Relaxed point defects in Pt2CuZn (P4/mmm)

Each is one defect in a periodic cell, named by the atoms that it adds and removes. Nearby atoms may have rearranged, and its site needn't be the most stable one. Unless it was free, the lattice is the bulk crystal's, which may come from another functional.

One interstitial B atom (BCu16Pt32Zn16), relaxed in r2SCAN with the lattice free:
65
Lattice="7.9436 0 7.0806 0 7.9435 7.0806 -7.9436 0 7.0806" pbc="T T T"
Cu 0.002 3.968 3.547
Zn 1.967 1.964 3.568
Pt -0.001 1.977 5.306
Pt 3.971 1.962 5.349
Pt 1.965 3.968 5.349
Zn -1.969 1.964 7.045
Zn 1.976 1.974 7.092
Zn 5.965 1.974 7.092
Cu -0.004 3.968 7.065
Cu 3.971 3.968 7.091
Zn 1.976 5.962 7.092
Cu -0.001 7.94 7.078
Pt -5.961 0 8.847
Pt -1.985 0 8.847
Pt -3.973 1.925 8.847
Pt -7.941 1.98 8.847
Pt -0.005 1.98 8.847
Pt 3.971 1.978 8.847
B -3.973 3.968 8.847
Pt -1.93 3.968 8.847
Pt 1.98 3.968 8.847
Pt -0.005 5.955 8.847
Pt -1.985 7.936 8.847
Zn -1.969 1.964 10.648
Zn 1.976 1.974 10.601
Zn 5.965 1.974 10.601
Cu -0.004 3.968 10.628
Cu 3.971 3.968 10.603
Zn -1.969 5.972 10.648
Zn 1.976 5.962 10.601
Cu -3.973 7.937 10.628
Cu -0.001 7.94 10.615
Cu 3.971 7.943 10.628
Cu -3.973 3.968 10.823
Pt 3.971 1.962 12.344
Pt 1.965 3.968 12.344
Pt 5.976 3.968 12.344
Pt 3.971 5.974 12.344
Pt -0.001 1.977 12.387
Pt -1.967 3.968 12.43
Pt -3.973 5.974 12.43
Pt -0.001 5.959 12.387
Pt -1.982 7.94 12.387
Pt 1.979 7.94 12.387
Cu 3.971 3.968 13.95
Zn 1.967 1.964 14.125
Cu 0.002 3.968 14.146
Zn 1.967 5.972 14.125
Zn 5.974 5.972 14.125
Cu -3.973 7.943 14.146
Cu 3.971 7.937 14.146
Zn -1.979 5.962 14.172
Cu -0.001 7.94 14.158
Pt -1.983 3.968 15.927
Pt 1.928 3.968 15.927
Pt -3.973 5.958 15.927
Pt 0.003 5.955 15.927
Pt 3.971 6.011 15.927
Pt 1.983 7.936 15.927
Zn -1.979 5.962 17.682
Zn 1.967 5.972 17.729
Cu -0.001 7.94 17.696
Pt -0.001 5.959 19.467
Pt -1.982 7.94 19.467
Pt 1.979 7.94 19.467
